Relaxed structures from a DFT study of Mo on B's site in Al7BN8 (Cm)

They can include metastable forms and reference structures, such as a clean host or a free molecule. Learned potentials proposed many of the starting structures, and made any amorphous part.

A periodic cell (Al105B14MoN120, charge -2, atomic moments summing to 2.4 μB), relaxed in r2SCAN:
240
Lattice="9.7746 -9.1373 5.2844 -9.7746 -9.1373 -5.2844 4.8652 -9.1373 -10.5552" pbc="T T T"
Al -4.905 -18.275 -15.83
N -1.665 -16.296 -13.352
N -1.666 -20.252 -13.349
Al -4.845 -16.73 -13.15
Al 0.03 -22.858 -13.123
Al 0.029 -13.692 -13.123
Mo -2.042 -18.272 -12.453
N 0.863 -21.357 -12.273
N 0.505 -18.275 -12.294
N -4.25 -15.208 -12.277
N 0.862 -15.193 -12.274
Al -2.41 -15.093 -12.248
N 2.993 -21.328 -10.671
N 2.992 -15.222 -10.671
N -1.917 -12.163 -10.665
Al -4.907 -15.227 -10.565
Al -0.02 -12.179 -10.555
N 3.121 -24.358 -10.54
Al 0.108 -21.317 -10.537
Al -0.056 -18.275 -10.471
N 3.096 -18.275 -10.55
N -1.77 -15.207 -10.513
Al 0.108 -15.232 -10.538
N 3.12 -12.191 -10.54
N -1.834 -18.275 -10.071
N 5.472 -25.901 -9.653
N 5.471 -10.649 -9.653
Al 2.481 -22.873 -9.646
N 5.494 -22.822 -9.633
N 0.633 -19.8 -9.628
Al 2.488 -19.776 -9.648
N 5.475 -19.817 -9.635
Al 2.487 -16.773 -9.648
N -4.313 -16.705 -9.619
N 0.632 -16.749 -9.629
N 5.475 -16.733 -9.635
N -4.284 -13.724 -9.642
Al -2.401 -13.714 -9.628
N 0.601 -13.678 -9.638
Al 2.481 -13.677 -9.646
N 5.493 -13.728 -9.633
N 0.605 -10.684 -9.64
Al 2.485 -10.701 -9.645
Al -2.43 -16.668 -9.545
Al 4.938 -22.844 -7.86
Al 0.045 -19.823 -7.864
Al 4.937 -19.78 -7.854
Al 4.937 -16.77 -7.854
Al 0.043 -16.727 -7.864
Al -4.82 -13.693 -7.863
Al 0.061 -13.714 -7.859
Al 4.938 -13.706 -7.86
Al -4.819 -10.666 -7.865
Al 4.929 -10.683 -7.865
Al 0.085 -10.645 -7.857
N 3.024 -22.955 -7.807
N 7.891 -22.587 -7.764
N 7.909 -19.89 -7.8
Al 9.823 -19.803 -7.85
N 3.024 -19.667 -7.802
N 3.024 -16.883 -7.802
N 7.909 -16.66 -7.8
Al 9.823 -16.748 -7.849
N 7.891 -13.963 -7.764
N -1.851 -13.809 -7.79
N 3.024 -13.595 -7.807
N -6.736 -10.783 -7.836
N 3.004 -10.826 -7.804
N -1.836 -10.531 -7.801
N 3.004 -7.448 -7.804
N -1.873 -16.545 -7.709
N 0.647 -21.326 -6.986
Al 2.486 -21.318 -6.987
N 5.682 -21.301 -7.017
B 7.336 -21.293 -7.017
N 10.417 -21.313 -6.989
N 0.793 -18.274 -7.024
B 2.435 -18.275 -7.01
N 5.529 -18.275 -6.988
Al 7.37 -18.275 -6.972
N 10.583 -18.275 -7.008
B 7.336 -15.256 -7.017
N -4.082 -15.218 -7
B -2.432 -15.232 -6.964
N 0.647 -15.225 -6.987
Al 2.486 -15.232 -6.986
N 5.682 -15.248 -7.017
N 10.417 -15.237 -6.989
Al 7.364 -12.32 -6.962
B -7.312 -12.199 -7.009
N -4.227 -12.18 -7.005
Al -2.385 -12.172 -6.978
N 0.809 -12.187 -7.013
B 2.439 -12.175 -7.011
N 5.525 -12.205 -6.992
N -4.045 -9.137 -7.031
B -2.413 -9.137 -7.01
N 0.694 -9.137 -7
Al 2.556 -9.137 -6.978
N 5.432 -9.137 -7.023
N -6.802 -12.194 -5.493
N 2.964 -18.275 -5.411
N 12.739 -18.275 -5.39
N -1.92 -15.208 -5.358
N 7.858 -15.249 -5.381
N 2.966 -12.182 -5.402
N -1.854 -9.137 -5.424
N 2.967 -6.092 -5.402
N 3.129 -21.319 -5.264
Al 5.008 -21.314 -5.259
Al 0.111 -18.274 -5.263
Al 4.867 -18.275 -5.275
Al 9.891 -18.275 -5.25
Al -0.02 -15.223 -5.272
N 3.129 -15.231 -5.263
Al 5.008 -15.235 -5.259
Al 9.755 -15.233 -5.27
Al -4.906 -12.162 -5.29
N -1.736 -12.189 -5.256
Al 0.135 -12.188 -5.257
Al 4.867 -12.185 -5.279
N -6.603 -9.138 -5.311
Al -4.734 -9.138 -5.266
Al 0.034 -9.138 -5.286
Al 0.135 -6.087 -5.257
N 8.014 -18.275 -5.249
N 8.005 -12.205 -5.227
N 3.105 -9.137 -5.219
Al 5.007 -9.137 -5.244
N 0.601 -19.822 -4.364
Al 2.484 -19.83 -4.377
N 5.495 -19.768 -4.358
Al 7.377 -19.761 -4.355
Al -2.398 -16.78 -4.362
N 5.494 -16.782 -4.358
Al 7.377 -16.789 -4.354
N 0.601 -16.727 -4.364
Al 2.484 -16.72 -4.377
N 10.379 -16.729 -4.356
Al 12.26 -16.711 -4.361
Al -2.408 -13.655 -4.352
N 0.618 -13.732 -4.359
Al 2.496 -13.735 -4.377
N 5.491 -13.688 -4.357
N 10.376 -13.734 -4.354
N -4.191 -10.682 -4.417
Al -2.343 -10.679 -4.392
Al -7.277 -10.634 -4.4
Al 2.492 -10.631 -4.353
Al -7.277 -7.641 -4.401
N -4.191 -7.593 -4.418
Al -2.343 -7.596 -4.392
Al 2.492 -7.643 -4.353
N 0.618 -4.542 -4.358
Al 2.496 -4.539 -4.376
N -4.299 -13.665 -4.35
Al 7.373 -13.699 -4.344
N 5.461 -10.706 -4.334
Al 7.346 -10.744 -4.26
N 0.607 -10.641 -4.346
N 0.607 -7.634 -4.347
Al -4.737 -10.754 -2.656
Al -4.737 -7.521 -2.657
Al 0.073 -16.763 -2.58
Al 9.86 -16.767 -2.572
Al 4.956 -16.745 -2.58
N 3.039 -16.629 -2.551
Al 0.077 -13.693 -2.585
Al 4.955 -13.718 -2.578
Al 9.835 -13.698 -2.574
Al 0.06 -10.666 -2.57
Al 4.942 -10.655 -2.561
Al 0.06 -7.609 -2.57
Al 4.942 -7.619 -2.562
Al 0.076 -4.582 -2.585
N -1.846 -16.879 -2.519
N 7.938 -16.881 -2.516
N 3.039 -13.811 -2.543
N -1.833 -13.583 -2.521
N 7.923 -13.603 -2.505
N -1.859 -10.771 -2.52
N 3.029 -10.532 -2.503
N 3.029 -7.742 -2.503
N -1.86 -7.504 -2.52
N -1.834 -4.692 -2.521
N 3.038 -4.463 -2.543
N 7.902 -10.866 -2.424
N 0.816 -15.223 -1.753
N 0.816 -3.051 -1.753
N 0.661 -18.275 -1.718
Al 2.506 -18.275 -1.729
Al -2.382 -15.228 -1.706
B 2.462 -15.213 -1.725
N 5.548 -15.232 -1.721
Al 7.389 -15.239 -1.693
N 10.584 -15.225 -1.729
B 12.214 -15.237 -1.727
B -2.418 -12.212 -1.699
N 0.658 -12.18 -1.716
Al 2.5 -12.184 -1.7
N 5.693 -12.194 -1.715
B 7.343 -12.18 -1.679
Al -2.459 -9.137 -1.708
N 0.818 -9.137 -1.73
B 2.45 -9.137 -1.71
N 5.54 -9.137 -1.711
Al 7.383 -9.137 -1.714
B -2.419 -6.063 -1.7
N 0.657 -6.094 -1.716
Al 2.499 -6.091 -1.699
Al -2.382 -3.047 -1.707
N 2.973 -15.217 -0.209
N 7.855 -12.204 -0.074
N 2.982 -9.137 -0.117
Al 0.136 -15.224 0.011
Al 4.868 -15.25 -0.005
N 8.039 -15.223 0.028
Al 0.014 -12.19 0.006
N 3.126 -12.186 0.032
Al 5.002 -12.193 0.034
Al 9.755 -12.19 0.013
Al 0.113 -9.138 0.015
Al 4.882 -9.137 0.005
N 8.008 -9.137 0.03
Al 0.014 -6.085 0.006
N 3.126 -6.089 0.032
Al 5.002 -6.082 0.034
Al 0.136 -3.05 0.011
Al 7.367 -13.757 0.933
Al 2.51 -13.698 0.922
N 5.475 -13.748 0.935
Al 2.494 -10.688 0.917
N 5.494 -10.638 0.926
Al 7.377 -10.632 0.922
Al 2.494 -7.587 0.917
N 5.494 -7.637 0.926
Al 2.51 -4.576 0.923
Al 9.848 -10.649 2.704
N 7.928 -10.533 2.765
B 7.348 -9.137 3.571

A periodic cell (Al105B14MoN120, atomic moments summing to 2.5 μB), relaxed in r2SCAN:
240
Lattice="9.7746 -9.1373 5.2844 -9.7746 -9.1373 -5.2844 4.8652 -9.1373 -10.5552" pbc="T T T"
N -1.727 -20.076 -13.318
N -1.727 -16.503 -13.285
Al 0.047 -22.884 -13.131
Al -4.868 -16.721 -13.147
Al 0.046 -13.672 -13.129
N 0.83 -21.365 -12.273
Mo -2.186 -18.303 -12.328
N 0.461 -18.282 -12.266
N -4.244 -15.224 -12.273
N 0.832 -15.191 -12.271
Al -2.406 -15.116 -12.259
N 2.973 -21.333 -10.671
N 2.975 -15.219 -10.671
N -1.921 -12.176 -10.674
Al -4.911 -15.231 -10.556
Al 4.867 -15.226 -10.55
Al -0.025 -12.178 -10.551
N 3.116 -24.368 -10.53
Al 0.11 -21.325 -10.525
Al 4.866 -21.329 -10.549
N 3.076 -18.277 -10.538
N -1.772 -15.231 -10.524
Al 0.11 -15.223 -10.523
N 3.114 -12.185 -10.532
Al 4.862 -9.14 -10.549
Al 0.02 -18.271 -10.422
N -1.834 -18.26 -10.228
N 5.482 -25.912 -9.636
Al 2.474 -22.881 -9.638
N 5.486 -22.824 -9.631
N 0.628 -19.806 -9.604
Al 2.496 -19.785 -9.628
N 5.464 -19.821 -9.632
Al 2.498 -16.767 -9.628
N -4.303 -16.719 -9.616
N 0.633 -16.741 -9.603
N 5.464 -16.733 -9.632
N -4.283 -13.734 -9.642
Al -2.402 -13.724 -9.634
N 0.595 -13.674 -9.63
Al 2.475 -13.672 -9.639
N 5.487 -13.73 -9.633
N 0.593 -10.683 -9.635
Al 2.468 -10.696 -9.647
N 5.478 -10.646 -9.641
Al -2.424 -16.664 -9.523
Al 4.936 -22.85 -7.856
Al -4.823 -13.701 -7.864
Al 4.934 -13.707 -7.858
Al -4.821 -10.672 -7.869
Al 4.9 -10.702 -7.87
Al 0.065 -10.649 -7.855
N 3.022 -22.969 -7.799
N 7.904 -22.636 -7.787
N 7.904 -19.906 -7.797
Al 0.062 -19.824 -7.83
Al 4.941 -19.786 -7.847
Al 9.82 -19.803 -7.848
N 3.027 -19.674 -7.789
N 3.028 -16.879 -7.788
Al 4.941 -16.769 -7.847
Al 9.821 -16.753 -7.848
Al 0.059 -16.725 -7.831
N 7.904 -16.649 -7.797
N 7.905 -13.927 -7.791
N -1.853 -13.825 -7.793
Al 0.059 -13.714 -7.85
N 3.023 -13.586 -7.799
N -6.736 -10.787 -7.821
N 2.999 -10.809 -7.803
N -1.852 -10.534 -7.803
N 3.003 -7.474 -7.801
N -1.862 -16.574 -7.714
N 0.65 -21.334 -6.976
Al 2.489 -21.326 -6.975
N 5.688 -21.317 -7.013
B 7.33 -21.303 -7.01
N 10.417 -21.308 -6.981
N 0.802 -18.274 -7.008
B 2.442 -18.275 -6.991
N 5.528 -18.277 -6.986
Al 7.366 -18.278 -6.971
N 10.58 -18.277 -7.004
B 7.332 -15.254 -7.014
N -4.08 -15.227 -7.003
B -2.434 -15.233 -6.963
N 0.65 -15.218 -6.974
Al 2.489 -15.228 -6.974
N 5.689 -15.238 -7.014
N 10.418 -15.247 -6.981
Al 7.367 -12.318 -6.988
B -7.315 -12.212 -7.018
N -4.231 -12.186 -7.012
Al -2.391 -12.182 -6.985
N 0.806 -12.184 -7.01
B 2.43 -12.178 -7.001
N 5.531 -12.195 -6.991
N -4.063 -9.137 -7.033
B -2.429 -9.138 -7.014
N 0.663 -9.139 -6.997
Al 2.506 -9.14 -6.977
N 5.481 -9.148 -6.996
N -6.794 -12.217 -5.484
N 2.968 -18.275 -5.4
N 12.737 -18.277 -5.385
N -1.918 -15.217 -5.365
N 7.854 -15.234 -5.39
N 2.965 -12.178 -5.397
N -1.884 -9.138 -5.421
N 2.963 -6.099 -5.399
N 3.13 -21.325 -5.254
Al 5.007 -21.321 -5.255
Al 4.869 -18.275 -5.273
Al 9.882 -18.276 -5.25
Al -0.018 -15.224 -5.262
N 3.131 -15.225 -5.253
Al 5.008 -15.23 -5.255
Al 9.75 -15.238 -5.267
Al -4.893 -12.184 -5.301
N -1.749 -12.192 -5.26
Al 0.122 -12.19 -5.255
Al 4.865 -12.182 -5.273
N 7.998 -12.168 -5.251
N -6.623 -9.141 -5.274
Al -4.74 -9.139 -5.275
Al 0.005 -9.139 -5.284
Al 0.121 -6.088 -5.256
Al 0.118 -18.275 -5.245
N 8.009 -18.275 -5.249
N 3.084 -9.139 -5.228
Al 4.952 -9.137 -5.208
Al -7.283 -10.683 -4.466
N 0.606 -19.826 -4.356
Al 2.488 -19.833 -4.37
N 5.492 -19.772 -4.359
Al 7.371 -19.764 -4.36
Al -2.398 -16.781 -4.353
N 5.492 -16.778 -4.359
Al 7.372 -16.785 -4.36
N 0.607 -16.726 -4.354
Al 2.489 -16.718 -4.369
N 10.369 -16.732 -4.351
Al 12.245 -16.721 -4.361
N -4.292 -13.675 -4.353
Al -2.404 -13.664 -4.356
N 0.61 -13.73 -4.352
Al 2.488 -13.735 -4.37
N 5.492 -13.678 -4.357
Al 7.373 -13.683 -4.353
N -4.221 -10.688 -4.409
Al -2.359 -10.685 -4.397
Al -7.277 -7.607 -4.446
N -4.225 -7.59 -4.404
Al -2.362 -7.592 -4.395
Al 2.466 -7.643 -4.351
N 0.608 -4.548 -4.354
Al 2.487 -4.542 -4.372
N 10.366 -13.738 -4.347
N 5.475 -10.693 -4.333
N 0.585 -10.64 -4.347
Al 2.466 -10.634 -4.35
N 0.585 -7.638 -4.347
Al 7.354 -10.735 -4.236
Al 0.074 -16.765 -2.575
Al 9.84 -16.767 -2.571
Al 4.955 -16.741 -2.584
Al 0.07 -13.694 -2.578
Al 4.952 -13.713 -2.578
Al 9.833 -13.7 -2.566
Al -4.726 -10.759 -2.646
Al 0.043 -10.667 -2.569
Al 4.933 -10.651 -2.555
Al 0.043 -7.613 -2.569
Al 4.932 -7.624 -2.555
Al -4.729 -7.527 -2.638
Al 0.069 -4.586 -2.581
N -1.844 -16.882 -2.513
N 7.923 -16.878 -2.519
N 3.038 -16.626 -2.533
N 3.034 -13.816 -2.534
N -1.846 -13.584 -2.514
N 7.92 -13.585 -2.511
N -1.889 -10.774 -2.519
N 3.021 -10.533 -2.511
N 3.02 -7.747 -2.511
N -1.89 -7.508 -2.518
N -1.847 -4.695 -2.515
N 3.033 -4.464 -2.539
N 7.916 -10.83 -2.432
N 0.663 -18.277 -1.71
Al 2.507 -18.276 -1.721
Al -2.383 -15.237 -1.7
N 0.817 -15.225 -1.741
B 2.458 -15.209 -1.73
N 5.544 -15.227 -1.726
Al 7.384 -15.231 -1.702
N 10.58 -15.232 -1.727
B 12.206 -15.238 -1.715
B -2.429 -12.221 -1.701
N 0.646 -12.179 -1.714
Al 2.488 -12.181 -1.702
N 5.696 -12.186 -1.719
B 7.339 -12.181 -1.678
Al -2.458 -9.142 -1.699
N 0.803 -9.14 -1.73
B 2.441 -9.139 -1.71
N 5.537 -9.138 -1.705
Al 7.378 -9.134 -1.676
B -2.429 -6.06 -1.699
N 0.645 -6.1 -1.715
Al 2.488 -6.099 -1.704
N 0.815 -3.055 -1.745
Al -2.384 -3.042 -1.702
N 2.981 -15.204 -0.183
N 7.856 -12.197 -0.084
N 2.971 -9.14 -0.117
Al 0.127 -15.227 0.018
Al 4.882 -15.231 -0.013
N 8.024 -15.223 0.024
N 3.126 -12.178 0.025
Al 5.003 -12.184 0.032
Al 9.757 -12.19 0.021
Al 0.103 -9.14 0.019
Al 4.874 -9.139 0.012
N 8.016 -9.137 0.048
N 3.126 -6.103 0.022
Al 5.004 -6.094 0.032
Al 0.123 -3.055 0.013
Al 2.5 -13.673 0.91
N 5.483 -13.739 0.932
Al 7.371 -13.75 0.928
Al 2.485 -10.688 0.916
N 5.495 -10.636 0.93
Al 7.377 -10.632 0.93
Al 2.485 -7.591 0.915
N 5.494 -7.642 0.93
Al 2.501 -4.606 0.904
Al 9.849 -10.652 2.708
N 7.931 -10.534 2.77
B 7.345 -9.14 3.57

A periodic cell (Al105B14MoN120, charge +2, atomic moments summing to 0.9 μB), relaxed in r2SCAN:
240
Lattice="9.7746 -9.1373 5.2844 -9.7746 -9.1373 -5.2844 4.8652 -9.1373 -10.5552" pbc="T T T"
N -1.759 -19.895 -13.226
Al -4.892 -16.682 -13.161
N -1.76 -16.654 -13.228
Al 0.06 -22.888 -13.136
Al 0.06 -13.661 -13.136
N 0.818 -21.36 -12.27
Mo -2.237 -18.273 -12.257
N 0.511 -18.274 -12.26
N -4.232 -15.227 -12.273
N 0.818 -15.188 -12.27
Al -2.404 -15.099 -12.254
N 2.967 -21.331 -10.667
N 2.967 -15.218 -10.667
N -1.919 -12.178 -10.681
Al -4.913 -15.226 -10.553
Al -0.021 -12.172 -10.551
N 3.118 -24.371 -10.524
Al 0.124 -21.339 -10.517
Al 4.865 -21.323 -10.546
N 3.078 -18.274 -10.527
N -1.764 -15.236 -10.535
Al 0.124 -15.21 -10.517
Al 4.865 -15.225 -10.546
N 3.118 -12.178 -10.524
N -1.86 -18.276 -10.391
Al 0.1 -18.274 -10.444
N 5.487 -25.911 -9.627
Al 2.477 -22.885 -9.633
N 5.487 -22.821 -9.627
N 0.619 -19.803 -9.602
Al 2.506 -19.786 -9.618
N 5.465 -19.82 -9.629
Al 2.506 -16.763 -9.617
N -4.283 -16.727 -9.624
N 0.619 -16.746 -9.602
N 5.465 -16.729 -9.628
N -4.276 -13.739 -9.641
Al -2.397 -13.716 -9.634
N 0.595 -13.668 -9.623
Al 2.477 -13.664 -9.632
N 5.487 -13.728 -9.627
N 0.59 -10.681 -9.63
Al 2.46 -10.689 -9.648
N 5.487 -10.637 -9.627
Al -2.419 -16.631 -9.516
Al 4.939 -22.839 -7.853
Al -4.822 -13.7 -7.863
Al 4.939 -13.71 -7.853
Al -4.817 -10.675 -7.867
Al 4.883 -10.729 -7.877
Al 0.055 -10.647 -7.853
N 3.028 -22.973 -7.791
N 7.919 -22.664 -7.804
N 7.906 -19.912 -7.795
Al 0.077 -19.819 -7.817
Al 4.944 -19.782 -7.844
Al 9.825 -19.799 -7.847
N 3.03 -19.675 -7.782
N 3.03 -16.874 -7.782
Al 4.945 -16.767 -7.844
Al 0.077 -16.731 -7.817
Al 9.825 -16.75 -7.847
N 7.906 -16.637 -7.795
N 7.919 -13.885 -7.804
N -1.854 -13.835 -7.794
Al 0.063 -13.713 -7.843
N 3.028 -13.576 -7.79
N -6.735 -10.792 -7.805
N 3.005 -10.788 -7.799
N -1.858 -10.534 -7.801
N 3.005 -7.486 -7.799
N -1.843 -16.61 -7.738
N 0.656 -21.333 -6.974
Al 2.494 -21.326 -6.967
N 5.698 -21.316 -7.008
B 7.328 -21.289 -6.996
N 10.42 -21.304 -6.979
N 0.815 -18.275 -7
B 2.448 -18.275 -6.98
N 5.531 -18.275 -6.985
Al 7.368 -18.275 -6.973
N 10.581 -18.275 -7.002
B 7.328 -15.261 -6.996
N -4.069 -15.229 -7.008
B -2.437 -15.219 -6.961
N 0.656 -15.217 -6.974
Al 2.494 -15.224 -6.967
N 5.698 -15.233 -7.008
N 10.42 -15.245 -6.979
Al 7.371 -12.312 -6.97
B -7.318 -12.203 -7.024
N -4.229 -12.189 -7.008
Al -2.39 -12.183 -6.986
N 0.809 -12.179 -7.006
B 2.429 -12.186 -6.99
N 5.542 -12.185 -6.988
N -4.07 -9.137 -7.028
B -2.439 -9.137 -7.01
N 0.644 -9.137 -6.989
Al 2.475 -9.137 -6.978
N 5.575 -9.137 -6.997
N 2.972 -18.274 -5.391
N 12.737 -18.274 -5.382
N -1.913 -15.224 -5.379
N 7.855 -15.234 -5.396
N -6.782 -12.218 -5.442
N 2.967 -12.173 -5.397
N -1.907 -9.137 -5.41
N 2.968 -6.101 -5.396
Al 4.871 -18.274 -5.271
N 8.008 -18.274 -5.251
Al 14.628 -18.274 -5.269
Al -0.011 -15.225 -5.261
Al 9.753 -15.239 -5.267
Al -4.88 -12.199 -5.298
N -1.754 -12.193 -5.259
Al 0.117 -12.188 -5.252
Al 4.861 -12.186 -5.268
N 8.01 -12.176 -5.251
N -6.634 -9.137 -5.259
Al -4.744 -9.138 -5.277
Al -0.014 -9.137 -5.277
Al 0.117 -6.086 -5.253
N 3.134 -21.327 -5.247
Al 5.008 -21.32 -5.249
Al 0.124 -18.275 -5.238
Al 9.879 -18.274 -5.249
N 3.134 -15.222 -5.247
Al 5.008 -15.229 -5.25
N 3.088 -9.137 -5.239
Al 4.929 -9.137 -5.177
Al -7.289 -10.686 -4.491
Al -7.289 -7.589 -4.492
Al 2.491 -19.833 -4.365
N 5.492 -19.773 -4.357
Al 7.37 -19.76 -4.36
N 5.492 -16.776 -4.357
Al 7.37 -16.789 -4.359
Al 2.492 -16.716 -4.364
Al 12.235 -16.722 -4.364
N -4.278 -13.682 -4.355
Al -2.393 -13.673 -4.357
Al 2.485 -13.734 -4.365
N 5.499 -13.672 -4.357
Al 7.377 -13.696 -4.351
N -4.247 -10.69 -4.394
Al -2.368 -10.692 -4.394
Al 2.457 -10.634 -4.351
N -4.248 -7.584 -4.394
Al -2.368 -7.582 -4.394
Al 2.457 -7.639 -4.351
Al 2.485 -4.54 -4.365
N 0.611 -19.825 -4.349
Al -2.395 -16.783 -4.35
N 0.611 -16.724 -4.349
N 10.365 -16.731 -4.346
N 0.608 -13.728 -4.349
N 10.369 -13.744 -4.339
N 5.491 -10.684 -4.339
N 0.581 -10.636 -4.347
N 0.581 -7.638 -4.347
N 0.608 -4.547 -4.349
Al 7.354 -10.782 -4.231
Al 0.074 -16.763 -2.574
Al 9.83 -16.764 -2.569
Al 4.958 -16.735 -2.583
Al 0.071 -13.693 -2.576
Al 4.953 -13.71 -2.578
Al 9.837 -13.699 -2.559
Al -4.681 -10.735 -2.621
Al 0.048 -10.668 -2.568
Al 0.048 -7.606 -2.568
Al -4.68 -7.54 -2.621
Al 0.071 -4.581 -2.575
N -1.841 -16.879 -2.51
N 7.917 -16.877 -2.516
N 3.04 -16.619 -2.52
N 3.035 -13.818 -2.529
N -1.845 -13.582 -2.511
N 7.921 -13.576 -2.51
N -1.892 -10.78 -2.515
N 7.931 -10.802 -2.454
Al 4.934 -10.65 -2.55
N 3.024 -10.53 -2.518
N 3.024 -7.743 -2.518
Al 4.934 -7.623 -2.55
N -1.893 -7.494 -2.516
N -1.845 -4.692 -2.511
N 3.035 -4.456 -2.528
N 0.667 -18.274 -1.704
Al 2.507 -18.274 -1.724
Al -2.381 -15.236 -1.697
N 0.824 -15.225 -1.734
B 2.456 -15.208 -1.739
N 5.546 -15.222 -1.724
Al 7.384 -15.228 -1.702
N 10.583 -15.232 -1.722
B 12.204 -15.226 -1.705
B -2.421 -12.215 -1.7
N 0.646 -12.178 -1.711
Al 2.489 -12.177 -1.703
N 5.705 -12.182 -1.724
B 7.337 -12.192 -1.677
Al -2.414 -9.137 -1.696
N 0.8 -9.137 -1.729
B 2.437 -9.137 -1.711
N 5.54 -9.137 -1.706
Al 7.381 -9.137 -1.662
B -2.421 -6.059 -1.7
N 0.646 -6.096 -1.711
Al 2.489 -6.097 -1.702
Al -2.381 -3.037 -1.697
N 0.825 -3.049 -1.734
N 2.993 -15.194 -0.158
N 7.861 -12.188 -0.094
N 2.972 -9.137 -0.121
Al 0.121 -15.218 0.016
Al 4.894 -15.212 -0.014
N 8.02 -15.218 0.025
N 3.133 -12.168 0.02
Al 5.011 -12.177 0.032
Al 9.763 -12.186 0.024
Al 0.113 -9.137 0.027
Al 4.874 -9.137 0.015
N 3.133 -6.106 0.02
Al 5.011 -6.097 0.032
Al 0.121 -3.055 0.016
N 8.022 -9.137 0.051
Al 2.501 -13.653 0.904
N 5.497 -13.73 0.93
Al 7.381 -13.738 0.928
Al 2.488 -10.684 0.916
N 5.498 -10.632 0.931
Al 7.379 -10.628 0.935
Al 2.487 -7.591 0.916
N 5.498 -7.642 0.931
Al 2.501 -4.621 0.904
Al 9.849 -10.648 2.711
N 7.933 -10.532 2.774
B 7.344 -9.137 3.569

A periodic cell (Al42B5MoN48, charge +3), relaxed in HSE06:
96
Lattice="9.7657 0 0.0055 4.8829 -9.1373 0.0027 -0.0177 0 -10.5579" pbc="T T T"
Al 5 -6.076 -10.553
Al 9.883 -3.064 -10.55
Al 5.007 -0.001 -10.551
N 12.9 -6.098 -10.538
N 8.018 -3.041 -10.541
N 3.121 -0.001 -10.525
Al 7.345 -7.592 -9.784
Al 2.463 -1.547 -9.787
N 10.371 -7.584 -9.662
Al 12.248 -7.589 -9.694
Al 2.481 -4.627 -9.655
Al 7.365 -4.513 -9.652
N 5.488 -1.555 -9.665
Al 7.364 -1.55 -9.697
N 5.485 -7.638 -9.634
N 10.369 -4.594 -9.625
N 5.487 -4.545 -9.627
N 10.368 -1.501 -9.631
N 7.977 -7.575 -7.889
Al 9.988 -7.558 -7.887
Al 4.847 -7.518 -7.914
Al 4.947 -4.589 -7.864
Al 9.83 -4.551 -7.861
N 3.094 -1.564 -7.892
Al 5.105 -1.581 -7.89
Al 9.729 -1.622 -7.911
N 12.733 -7.497 -7.804
N 3.035 -4.753 -7.799
N 7.918 -4.387 -7.795
N 7.849 -1.641 -7.808
N 5.539 -6.109 -6.996
N 10.594 -6.059 -6.991
B 12.215 -6.083 -6.98
Al 7.359 -5.947 -6.951
Al 2.476 -3.191 -6.954
N 5.711 -3.079 -6.995
B 7.332 -3.055 -6.982
N 10.422 -3.031 -6.993
N 0.723 -0.003 -7.019
Mo 2.576 -0.001 -7.017
N 5.441 -0.001 -6.989
Al 7.348 -0.001 -6.977
N 12.744 -6.096 -5.408
N 7.861 -3.042 -5.411
Al 4.871 -6.09 -5.271
N 8.011 -6.094 -5.254
N 3.128 -3.045 -5.257
Al 9.754 -3.049 -5.268
Al 9.896 -6.077 -5.239
Al 5.013 -3.062 -5.242
Al 0.035 -0.001 -5.154
N 3.032 -0.001 -5.218
Al 5.009 -0.001 -5.191
N 7.959 -0.001 -5.248
N 5.497 -7.596 -4.352
Al 2.498 -4.556 -4.353
N 5.5 -4.606 -4.359
N 10.383 -4.533 -4.356
N 10.384 -7.614 -4.335
Al 12.26 -7.624 -4.338
Al 7.38 -4.582 -4.35
N 5.501 -1.525 -4.338
Al 7.378 -1.515 -4.34
N 10.38 -1.544 -4.348
Al 7.358 -7.482 -4.243
Al 2.475 -1.657 -4.246
Al 4.952 -7.622 -2.553
Al 4.965 -4.56 -2.578
Al 9.848 -4.579 -2.575
Al 4.975 -1.546 -2.552
N 12.81 -7.748 -2.513
Al 9.858 -7.594 -2.549
N 7.937 -7.468 -2.471
N 7.929 -4.7 -2.522
N 3.046 -4.439 -2.525
N 3.054 -1.672 -2.474
Al 9.835 -1.517 -2.549
N 7.927 -1.391 -2.515
N 5.724 -6.09 -1.738
B 7.349 -6.059 -1.716
N 10.443 -6.08 -1.712
Al 12.278 -6.088 -1.703
B 2.466 -3.081 -1.719
N 5.56 -3.058 -1.714
Al 7.395 -3.051 -1.706
N 10.607 -3.049 -1.735
N 0.676 0 -1.714
Al 2.512 -0.001 -1.711
N 5.719 0 -1.74
B 7.346 -0.001 -1.731
N 7.872 -6.051 -0.145
N 2.989 -3.089 -0.147
N 7.87 -0.001 -0.139
Al 9.773 -6.072 -0.012
Al 4.89 -3.068 -0.015
Al 9.76 -0.001 -0.008
